Relaxed structures: P4/mmm PdHg(101) on I41/a BaWO4(101)

8 cells of PdHg(101) on 3 of BaWO4(101), with [1-1-1] along [010]; the film is strained by +2.9% and −4.4% in the plane and +0.7% along its normal. The learned potential PET-MAD placed the film on the substrate, for up to three pairs of terminations. DFT then relaxed up to 6 Å on each side of the interface, with the rest of the substrate held and the rest of the film rigid, and the same atoms of each slab alone.

The interface (24 Ba, 40 Hg, 96 O, 40 Pd and 24 W atoms), relaxed in r2SCAN+rVV10:
224
Lattice="5.609 0 0 -2.8045 20.6337 0 0 0 44.8" pbc="T T F"
O 1.74 6.597 6.646
O -1.065 13.475 6.646
O 1.74 20.353 6.646
Ba 2.881 1.78 6.76
Ba 0.077 8.658 6.76
Ba 2.881 15.536 6.76
O 3.427 4.278 6.981
O 0.622 11.156 6.981
O -2.182 18.034 6.981
O 0.665 3.107 7.541
O 3.47 9.985 7.541
O 0.665 16.862 7.541
W 2.849 5.766 7.749
W 0.044 12.643 7.749
W 2.849 19.521 7.749
O 4.247 6.867 8.016
O 1.443 13.745 8.016
O -1.362 20.623 8.016
O 4.271 1.68 8.952
O 1.466 8.558 8.952
O -1.338 15.436 8.952
W -0.002 2.856 9.155
W 2.802 9.734 9.155
W -0.002 16.611 9.155
O 2.076 5.41 9.33
O -0.729 12.288 9.33
O 2.076 19.166 9.33
O 4.909 4.316 9.908
O 2.105 11.194 9.908
O -0.7 18.072 9.908
O 1.307 2.246 10.205
O 4.111 9.124 10.205
O 1.307 16.002 10.205
Ba 0.005 6.857 10.424
Ba 2.809 13.735 10.424
Ba 0.005 20.613 10.424
Ba 2.804 4.027 11.708
Ba 0 10.905 11.708
Ba 2.804 17.783 11.708
O 4.314 1.781 11.926
O 1.509 8.659 11.926
O -1.295 15.537 11.926
O 3.521 6.597 12.213
O 0.717 13.475 12.213
O -2.088 20.352 12.213
O 0.717 5.556 12.678
O 3.521 12.434 12.678
O 0.717 19.311 12.678
W 0 1.16 12.988
W 2.804 8.038 12.988
W 0 14.916 12.988
O 1.295 2.365 13.235
O 4.1 9.243 13.235
O 1.295 16.121 13.235
O 4.314 3.966 14.022
O 1.509 10.843 14.022
O -1.295 17.721 14.022
W 0 5.171 14.269
W 2.804 12.049 14.269
W 0 18.927 14.269
O 4.892 0.775 14.579
O 2.088 7.653 14.579
O -0.717 14.531 14.579
O -0.717 6.612 15.044
O 2.088 13.49 15.044
O -0.717 20.368 15.044
O 1.295 4.55 15.331
O -1.509 11.428 15.331
O 1.295 18.306 15.331
Ba 2.804 2.304 15.549
Ba 0 9.182 15.549
Ba 2.804 16.059 15.549
Ba 2.804 6.314 16.829
Ba 0 13.192 16.829
Ba 2.804 20.07 16.829
O 4.314 4.068 17.047
O 1.509 10.946 17.047
O -1.295 17.824 17.047
O 0.717 2.006 17.335
O 3.521 8.884 17.335
O 0.717 15.762 17.335
O 3.521 0.965 17.8
O 0.717 7.843 17.8
O 3.521 14.721 17.8
W 0 3.447 18.11
W 2.804 10.325 18.11
W 0 17.203 18.11
O 1.295 4.652 18.357
O -1.509 11.53 18.357
O 1.295 18.408 18.357
O 4.314 6.253 19.143
O 1.509 13.13 19.143
O -1.295 20.008 19.143
W 2.804 0.58 19.39
W 0 7.458 19.39
W 2.804 14.336 19.39
O 4.892 3.062 19.7
O 2.088 9.94 19.7
O -0.717 16.818 19.7
O 2.088 2.021 20.165
O -0.717 8.899 20.165
O 2.088 15.777 20.165
O 1.295 6.837 20.453
O -1.509 13.715 20.453
O 1.295 20.593 20.453
Ba 2.804 4.591 20.671
Ba 0 11.469 20.671
Ba 2.804 18.347 20.671
Ba 0 1.783 21.941
Ba 2.824 8.633 21.919
Ba 0.001 15.511 21.998
O 4.279 6.338 22.177
O 1.442 13.23 22.233
O -1.474 20.057 22.295
O 0.746 4.305 22.438
O 3.545 11.191 22.441
O 0.699 18.072 22.441
O 3.561 3.226 23.018
O 0.818 10.146 23
W 0.025 5.757 23.191
W 2.795 12.609 23.228
W -0.046 19.497 23.22
O 4.014 0.127 23.334
O -2.009 16.946 23.256
O 1.319 6.979 23.38
O -1.544 13.852 23.442
O 4.314 8.541 24.208
O 1.412 1.739 24.311
O 1.394 15.476 24.439
W 0.043 9.682 24.548
W 2.799 2.841 24.592
O -0.595 5.435 24.807
O 2.179 12.269 24.845
W 2.817 16.503 24.804
O -0.547 19.201 24.883
O 2.22 4.311 25.38
O -0.654 11.087 25.368
Ba 2.729 20.509 25.421
Ba 2.86 6.834 25.507
Ba -0.04 13.569 25.59
O 2.265 17.962 25.644
O 3.955 2.037 25.69
O 1.183 8.906 25.666
O -1.705 15.638 25.935
Hg 4.301 2.591 28.257
Hg -1.017 10.308 28.285
Hg 2.871 12.876 28.346
Hg -0.564 18.082 28.256
Hg 0.69 7.749 28.371
Hg 1.161 15.47 28.424
Hg 2.489 5.101 28.465
Pd -1.62 15.498 28.478
Pd -0.309 5.174 28.648
Pd 1.806 10.313 28.64
Pd 2.235 18.061 28.57
Hg -2.337 20.625 28.618
Pd 3.274 0.024 28.674
Pd 1.498 2.547 28.667
Pd 3.515 7.724 28.693
Pd 0.083 12.872 28.717
Hg 2.733 16.499 30.841
Hg 2.02 1.036 30.942
Pd 4.818 1.074 30.915
Hg 0.263 3.629 30.888
Pd 3.094 3.612 30.876
Pd 1.312 6.227 30.884
Hg 4.104 6.196 30.925
Pd -0.465 8.796 30.873
Hg 2.326 8.802 30.914
Hg 0.596 11.339 30.92
Pd 3.422 11.389 30.862
Pd 1.644 13.943 30.908
Hg -1.187 13.977 30.873
Pd -0.073 16.529 30.854
Pd -1.791 19.057 30.909
Hg 0.998 19.073 30.877
Pd 0.8 2.095 33.238
Hg 3.604 2.095 33.238
Hg 1.852 4.675 33.238
Pd 4.656 4.675 33.238
Hg 0.099 7.254 33.238
Pd 2.903 7.254 33.238
Pd 1.15 9.833 33.238
Hg 3.955 9.833 33.238
Pd -0.602 12.412 33.238
Hg 2.202 12.412 33.238
Hg 0.449 14.992 33.238
Pd 3.254 14.992 33.238
Hg -1.304 17.571 33.238
Pd 1.501 17.571 33.238
Pd -0.252 20.15 33.238
Hg 2.553 20.15 33.238
Hg 1.433 0.638 35.569
Pd 4.222 0.631 35.595
Hg -0.32 3.218 35.569
Pd 2.469 3.211 35.595
Pd 0.716 5.79 35.595
Hg 3.536 5.797 35.569
Pd -1.036 8.369 35.595
Hg 1.783 8.376 35.569
Pd 2.82 10.948 35.595
Hg 0.031 10.955 35.569
Hg -1.722 13.535 35.569
Pd 1.067 13.527 35.595
Pd -0.686 16.107 35.595
Hg 2.134 16.114 35.569
Pd -2.439 18.686 35.595
Hg 0.381 18.693 35.569
Pd 0.343 1.784 37.838
Pd 4.2 4.363 37.838
Pd 2.447 6.942 37.838
Pd 0.694 9.521 37.838
Pd -1.059 12.1 37.838
Pd 2.797 14.68 37.838
Pd 1.044 17.259 37.838
Pd -0.708 19.838 37.838
Hg 3.158 1.789 38.145
Hg 1.406 4.368 38.145
Hg -0.347 6.947 38.145
Hg 3.509 9.526 38.145
Hg 1.756 12.105 38.145
Hg 0.003 14.685 38.145
Hg -1.749 17.264 38.145
Hg 2.107 19.843 38.145

The strained slab of P4/mmm PdHg(101) alone (40 Hg and 40 Pd atoms), relaxed in r2SCAN+rVV10:
80
Lattice="5.609 0 0 -2.8045 20.6337 0 0 0 23.04" pbc="T T F"
Hg 0.477 0.014 6.622
Hg 4.333 2.593 6.622
Hg 2.581 5.173 6.622
Hg 0.828 7.752 6.621
Hg -0.924 10.331 6.622
Hg 2.933 12.909 6.621
Hg 1.178 15.489 6.622
Hg -0.576 18.068 6.622
Pd 3.289 0.018 6.948
Pd 1.536 2.598 6.947
Pd -0.217 5.177 6.947
Pd 3.64 7.756 6.947
Pd 1.888 10.335 6.948
Pd 0.135 12.914 6.947
Pd -1.62 15.493 6.948
Pd 2.235 18.073 6.948
Pd 4.958 1.131 9.148
Pd 3.204 3.711 9.148
Pd 1.452 6.289 9.149
Pd -0.301 8.869 9.148
Pd 3.555 11.448 9.149
Pd 1.803 14.027 9.148
Pd 0.049 16.607 9.148
Pd -1.704 19.187 9.148
Hg 2.139 1.121 9.193
Hg 0.384 3.7 9.193
Hg 4.242 6.28 9.193
Hg 2.488 8.858 9.193
Hg 0.736 11.438 9.193
Hg -1.016 14.017 9.192
Hg 2.839 16.596 9.193
Hg 1.086 19.175 9.193
Pd 0.989 2.22 11.52
Hg 3.793 2.22 11.52
Hg 2.04 4.8 11.52
Pd 4.845 4.8 11.52
Hg 0.288 7.379 11.52
Pd 3.092 7.379 11.52
Pd 1.339 9.958 11.52
Hg 4.144 9.958 11.52
Pd -0.414 12.537 11.52
Hg 2.391 12.537 11.52
Hg 0.638 15.116 11.52
Pd 3.443 15.116 11.52
Hg -1.115 17.696 11.52
Pd 1.69 17.696 11.52
Pd -0.063 20.275 11.52
Hg 2.741 20.275 11.52
Hg 1.622 0.763 13.851
Pd 4.411 0.756 13.877
Hg -0.131 3.342 13.851
Pd 2.658 3.335 13.877
Pd 0.905 5.915 13.877
Hg 3.725 5.922 13.851
Pd -0.848 8.494 13.877
Hg 1.972 8.501 13.851
Hg 0.219 11.08 13.851
Pd 3.009 11.073 13.877
Hg -1.533 13.659 13.851
Pd 1.256 13.652 13.877
Pd -0.497 16.231 13.877
Hg 2.323 16.238 13.851
Pd -2.25 18.811 13.877
Hg 0.57 18.818 13.851
Pd 0.532 1.908 16.12
Pd 4.388 4.487 16.12
Pd 2.635 7.067 16.12
Pd 0.883 9.646 16.12
Pd -0.87 12.225 16.12
Pd 2.986 14.804 16.12
Pd 1.233 17.384 16.12
Pd -0.52 19.963 16.12
Hg 3.347 1.913 16.427
Hg 1.594 4.492 16.427
Hg -0.158 7.072 16.427
Hg 3.698 9.651 16.427
Hg 1.945 12.23 16.427
Hg 0.192 14.809 16.427
Hg -1.561 17.389 16.427
Hg 2.296 19.968 16.427
